Crystal record: Cd2TaN3 (C2/m)

Cd2TaN3 was derived from Mg2TaN3 (C2/m; itself a constructed crystal) by replacing Mg by Cd.

How was it computed?
Our DFT code relaxed the cell in r2SCAN, with our DFT code's soft PAW datasets, plane waves to 500 eV, Gaussian smearing of 0.1 eV. That geometry also served for the hybrid HSE06 (our DFT code). A copy was also relaxed with PBEsol (our DFT code).

Computing times, on virtual CPUs of a shared AMD EPYC server
Method | k-points | One run
r2SCAN (our DFT code) | 8×8×7 | 2.2 min on 1 CPU
r2SCAN (VASP) | 8×8×7 | not given
PBEsol (our DFT code) | 8×8×7 | 95 s on 1 CPU
TASK (VASP) | 8×8×7 | not given
r2SCAN (our DFT code, second run) | 8×8×7 | 67 s on 1 CPU
HSE06 (our DFT code) | 4×4×4 | 63 s on 2 CPUs
DSH (our DFT code) | 4×4×4 | 70 s on 2 CPUs
One run is the wall time to compute the 12-atom cell from scratch, at fixed geometry with those k-points, plus any analysis of its bands, orbitals and charges, which differs between methods. One run of DSH (our DFT code) leaves out the run for its permittivity.

A machine-learned potential finds that this structure, once disturbed, distorts and gains at least 7 meV per atom.

Where are the atoms?
The crystal is monoclinic (C2/m). Its primitive cell in extended XYZ format, in Å:
12
Lattice="2.8149 -4.8957 -0.0059 2.8149 4.8957 -0.0059 -1.9063 0 5.4802" pbc="T T T"
N -0.244 0 3.927
N 3.968 0 1.542
N 0.82 1.835 1.579
N 2.903 -1.835 3.889
N 2.903 1.835 3.889
N 0.82 -1.835 1.579
Cd 0 0 0
Cd 1.862 0 2.734
Cd 2.815 -1.546 -0.006
Cd 2.815 1.546 -0.006
Ta 1.862 -3.208 2.734
Ta 1.862 3.208 2.734

What does the calculation predict?
Property | r2SCAN | HSE06 | PBEsol
Band gap (eV) | 1.54 | 2.17 | 1.13
Formation energy (eV/atom) | −0.285 | n/a | −0.180
Volume per atom (Å³) | 12.58 | n/a | 12.40
Highest TO phonon at Γ (cm⁻¹) | n/a | n/a | 663

In r2SCAN the gap is nearly direct; the valence edge is mainly N p; the conduction edge is mainly Ta d and Cd s.

What is known of its stability?
At 0 K, PBEsol finds it unstable, with imaginary vibration at the zone centre (down to 100i cm⁻¹).